Relaxed structures: P41212 Ti5Si4(001) on Pm-3m HfRu(100)

1 cell of Ti5Si4(001) on 4 of HfRu(100), with [010] along [010]; the film is strained by −3.6% and −3.6% in the plane and +1.8% along its normal. The learned potential PET-MAD placed the film on the substrate, for up to three pairs of terminations. DFT then relaxed up to 6 Å on each side of the interface, with the rest of the substrate held and the rest of the film rigid, and the same atoms of each slab alone.

The interface (16 Hf, 16 Ru, 16 Si and 20 Ti atoms), relaxed in r2SCAN+rVV10:
68
Lattice="6.4389 0 0 0 6.4389 0 0 0 38.4" pbc="T T F"
Hf 0.003 0.003 7.09
Hf 3.222 0.003 7.09
Hf 0.003 3.223 7.09
Hf 3.222 3.223 7.09
Ru 1.61 1.608 8.629
Ru 4.83 1.608 8.629
Ru 1.61 4.827 8.629
Ru 4.83 4.827 8.629
Hf 0.003 0 10.317
Hf 3.222 0 10.317
Hf 0.003 3.219 10.317
Hf 3.222 3.219 10.317
Ru 1.61 1.61 11.92
Ru 4.829 1.61 11.92
Ru 1.61 4.829 11.92
Ru 4.829 4.829 11.92
Hf 0.005 0.003 13.524
Hf 3.224 0.001 13.544
Hf 0.004 3.221 13.545
Hf 3.223 3.22 13.521
Ru 1.621 1.616 15.121
Ru 4.835 1.615 15.149
Ru 1.62 4.828 15.146
Ru 4.836 4.83 15.139
Hf 0.023 0.017 16.709
Hf 3.23 3.221 16.716
Hf 0.002 3.233 16.804
Hf 3.241 6.432 16.799
Ru 1.655 1.639 18.227
Ru 4.826 1.625 18.407
Ru 1.636 4.815 18.39
Ru 4.869 4.856 18.381
Si 3.354 3.339 19.537
Ti 0.032 0.009 19.716
Ti 3.216 6.153 20.149
Ti 6.223 3.237 20.191
Si 1.794 1.753 20.524
Si 4.903 1.271 21.181
Si 1.242 4.957 21.284
Ti 5.183 5.24 21.942
Ti 3.04 3.122 22.03
Ti 0.779 0.829 22.589
Si 5.434 2.87 22.827
Si 2.785 5.497 22.967
Ti 4.119 0.915 23.616
Ti 0.875 4.138 23.69
Si 2.146 2.191 24.304
Si 5.961 6.024 24.404
Ti 4.065 4.127 24.741
Ti 6.171 2.037 25.198
Ti 1.857 6.355 25.598
Si 3.763 1.841 25.976
Si 6.366 4.459 26.119
Ti 1.798 3.106 26.688
Ti 5.016 6.368 26.749
Si 3.138 5.028 27.359
Si 0.571 1.178 27.487
Ti 5.064 3.105 27.849
Ti 2.959 0.994 28.3
Ti 0.871 5.341 28.785
Si 2.719 3.441 29.026
Si 5.385 0.808 29.113
Ti 4.085 5.33 29.795
Ti 0.908 2.074 29.868
Si 5.925 3.924 30.528
Ti 4.027 2.185 30.677
Si 2.282 0.242 30.825
Ti 1.927 4.222 31.286

The strained slab of P41212 Ti5Si4(001) alone (16 Si and 20 Ti atoms), relaxed in r2SCAN+rVV10:
36
Lattice="6.4389 0 0 0 6.4389 0 0 0 25.6" pbc="T T F"
Si 4.538 4.562 6.869
Ti 6.368 6.349 7.033
Si 1.71 1.707 7.262
Ti 6.351 3.219 7.82
Ti 3.177 6.332 7.879
Si 5.028 1.278 8.603
Si 1.253 5.039 8.69
Ti 3.146 3.191 8.871
Ti 5.246 5.285 9.426
Ti 0.878 0.906 9.911
Si 5.412 2.883 10.218
Si 2.827 5.443 10.339
Ti 4.148 0.897 10.976
Ti 0.894 4.119 11.029
Si 2.229 2.233 11.615
Si 6.056 6.072 11.763
Ti 4.134 4.153 12.118
Ti 6.236 2.06 12.549
Ti 1.921 6.378 12.949
Si 3.828 1.864 13.327
Si 6.431 4.482 13.47
Ti 1.862 3.129 14.039
Ti 5.08 6.391 14.1
Si 3.202 5.051 14.71
Si 0.635 1.201 14.838
Ti 5.129 3.128 15.2
Ti 3.023 1.017 15.651
Ti 0.935 5.364 16.137
Si 2.784 3.464 16.377
Si 5.449 0.832 16.464
Ti 4.15 5.353 17.146
Ti 0.972 2.097 17.219
Si 5.989 3.947 17.88
Ti 4.091 2.208 18.028
Si 2.347 0.265 18.176
Ti 1.992 4.245 18.637

The interface (16 Hf, 16 Ru, 16 Si and 20 Ti atoms), relaxed in r2SCAN+rVV10:
68
Lattice="6.4389 0 0 0 6.4389 0 0 0 38.4" pbc="T T F"
Hf 0.003 0.003 7.12
Hf 3.222 0.003 7.12
Hf 0.003 3.223 7.12
Hf 3.222 3.223 7.12
Ru 1.61 1.608 8.659
Ru 4.83 1.608 8.659
Ru 1.61 4.827 8.659
Ru 4.83 4.827 8.659
Hf 0.003 0 10.347
Hf 3.222 0 10.347
Hf 0.003 3.219 10.347
Hf 3.222 3.219 10.347
Ru 1.61 1.61 11.949
Ru 4.829 1.61 11.949
Ru 1.61 4.829 11.949
Ru 4.829 4.829 11.949
Hf 6.437 6.438 13.537
Hf 3.224 0.002 13.602
Hf 0.001 3.224 13.598
Hf 3.228 3.227 13.591
Ru 1.628 1.623 15.148
Ru 4.821 1.629 15.16
Ru 1.63 4.819 15.167
Ru 4.828 4.83 15.159
Hf 0.024 0.016 16.651
Hf 3.16 0.083 16.918
Hf 0.105 3.148 16.9
Hf 3.239 3.238 16.889
Ru 4.99 4.922 18.173
Ru 4.863 1.643 18.306
Ru 1.643 4.886 18.339
Ti 6.377 0.018 19.58
Ru 2.083 2.169 19.569
Si 6.194 2.531 20.084
Ti 4.026 4.177 20.129
Si 2.401 6.287 20.153
Ti 4.258 1.132 21.047
Ti 1.03 4.382 21.09
Si 2.817 2.877 21.822
Si 5.475 5.567 21.846
Ti 0.967 1.006 22.22
Ti 5.299 3.134 22.575
Ti 3.175 5.231 23.035
Si 1.224 3.311 23.445
Si 5.112 0.731 23.526
Ti 3.214 2.032 24.166
Ti 6.427 5.239 24.209
Si 1.886 0.111 24.806
Si 4.473 3.955 24.928
Ti 6.391 2.028 25.325
Ti 2.052 4.126 25.734
Ti 4.173 6.253 26.138
Si 2.249 1.717 26.503
Si 6.068 4.324 26.656
Ti 0.985 6.192 27.231
Ti 4.161 2.966 27.275
Si 5.496 1.085 27.915
Si 2.912 4.962 28.025
Ti 0.991 2.998 28.362
Ti 3.081 0.912 28.82
Ti 5.186 5.249 29.336
Si 0.643 0.672 29.586
Si 3.305 3.346 29.645
Ti 5.164 1.981 30.346
Ti 1.988 5.277 30.404
Si 0.184 3.791 30.953
Ti 1.965 1.993 31.211
Si 3.79 0.209 31.318

The strained slab of P41212 Ti5Si4(001) alone (16 Si and 20 Ti atoms), relaxed in r2SCAN+rVV10:
36
Lattice="6.4389 0 0 0 6.4389 0 0 0 25.6" pbc="T T F"
Ti 6.328 6.391 6.932
Si 5.968 2.406 7.373
Ti 4.235 4.338 7.569
Si 2.346 6.073 7.622
Ti 0.9 4.222 8.329
Ti 4.148 1.041 8.429
Si 2.869 2.969 9.122
Si 5.555 5.614 9.197
Ti 0.958 1.061 9.373
Ti 5.294 3.16 9.931
Ti 3.221 5.259 10.386
Si 1.252 3.327 10.739
Si 5.138 0.75 10.864
Ti 3.239 2.075 11.48
Ti 0.026 5.26 11.54
Si 1.914 0.151 12.132
Si 4.504 3.989 12.264
Ti 6.422 2.065 12.647
Ti 2.083 4.163 13.057
Ti 4.204 6.29 13.46
Si 2.28 1.754 13.826
Si 6.099 4.361 13.979
Ti 4.193 3.002 14.597
Ti 1.016 6.229 14.554
Si 5.527 1.122 15.237
Si 2.944 4.998 15.347
Ti 1.022 3.035 15.684
Ti 3.113 0.949 16.142
Ti 5.217 5.286 16.658
Si 0.675 0.709 16.908
Si 3.337 3.383 16.967
Ti 5.195 2.018 17.669
Ti 2.019 5.314 17.726
Si 0.215 3.828 18.276
Ti 1.997 2.03 18.533
Si 3.822 0.246 18.64

The interface (16 Hf, 16 Ru, 16 Si and 20 Ti atoms), relaxed in r2SCAN+rVV10:
68
Lattice="6.4389 0 0 0 6.4389 0 0 0 38.4" pbc="T T F"
Hf 0.003 0.003 7.123
Hf 3.222 0.003 7.123
Hf 0.003 3.223 7.123
Hf 3.222 3.223 7.123
Ru 1.61 1.608 8.662
Ru 4.83 1.608 8.662
Ru 1.61 4.827 8.662
Ru 4.83 4.827 8.662
Hf 0.003 0 10.35
Hf 3.222 0 10.35
Hf 0.003 3.219 10.35
Hf 3.222 3.219 10.35
Ru 1.61 1.61 11.952
Ru 4.829 1.61 11.952
Ru 1.61 4.829 11.952
Ru 4.829 4.829 11.952
Hf 3.21 3.223 13.539
Hf 6.428 0.001 13.586
Hf 6.427 3.224 13.554
Hf 3.209 6.437 13.586
Ru 1.593 1.6 15.18
Ru 4.808 1.598 15.158
Ru 1.59 4.852 15.159
Ru 4.807 4.853 15.187
Hf 3.176 3.202 16.677
Hf 6.378 3.207 16.742
Hf 3.181 0.007 16.903
Hf 6.426 0.045 16.865
Ru 1.422 4.661 18.246
Ru 4.833 1.709 18.345
Ru 4.823 4.889 18.452
Ru 1.627 1.69 18.566
Si 3.354 3.324 19.358
Ti 6.198 3.13 19.974
Ti 2.18 5.714 20.058
Si 6.021 5.775 20.467
Ti 4.016 1.241 20.774
Si 2.113 3.095 21.273
Ti 4.138 4.455 21.633
Ti 0.797 1.134 21.692
Si 5.398 2.533 22.445
Si 2.756 6.309 22.466
Ti 0.789 4.465 22.842
Ti 5.177 0.083 23.222
Ti 3.07 2.188 23.683
Si 1.117 0.268 24.07
Si 4.977 4.119 24.139
Ti 6.294 2.193 24.823
Ti 3.1 5.432 24.804
Si 1.75 3.514 25.437
Si 4.336 0.915 25.582
Ti 6.274 5.428 25.953
Ti 1.938 1.093 26.354
Ti 4.05 3.207 26.769
Si 2.15 5.111 27.119
Si 5.938 1.311 27.261
Ti 0.876 3.167 27.885
Ti 4.043 6.367 27.936
Si 5.381 4.475 28.578
Si 2.793 1.901 28.683
Ti 0.852 6.405 28.886
Ti 2.987 4.288 29.461
Ti 5.122 2.164 29.794
Si 0.576 4.231 30.309
Si 3 0.24 30.38
Ti 1.883 2.33 31.02
Ti 4.962 5.387 30.96
Si 0.165 0.673 31.334

The strained slab of P41212 Ti5Si4(001) alone (16 Si and 20 Ti atoms), relaxed in r2SCAN+rVV10:
36
Lattice="6.4389 0 0 0 6.4389 0 0 0 25.6" pbc="T T F"
Si 3.465 3.554 6.795
Ti 1.848 5.449 7.539
Ti 6.064 3.319 7.569
Si 5.849 5.751 8.197
Ti 3.954 1.353 8.303
Si 1.998 3.09 8.559
Ti 0.661 1.193 9.177
Ti 3.963 4.469 9.223
Si 2.614 6.348 9.855
Si 5.31 2.583 9.956
Ti 0.74 4.46 10.33
Ti 5.048 0.13 10.709
Ti 2.96 2.233 11.139
Si 1.014 0.299 11.536
Si 4.884 4.152 11.658
Ti 6.209 2.225 12.31
Ti 2.994 5.477 12.26
Si 1.655 3.557 12.914
Si 4.24 0.957 13.059
Ti 6.179 5.471 13.43
Ti 1.843 1.136 13.831
Ti 3.955 3.249 14.247
Si 2.054 5.154 14.597
Si 5.843 1.353 14.738
Ti 0.78 3.209 15.362
Ti 3.947 6.409 15.413
Si 5.285 4.517 16.055
Si 2.697 1.944 16.161
Ti 0.756 0.009 16.363
Ti 2.892 4.331 16.938
Ti 5.026 2.207 17.271
Si 0.48 4.274 17.786
Si 2.905 0.282 17.858
Ti 4.866 5.43 18.437
Ti 1.788 2.373 18.497
Si 0.069 0.716 18.811
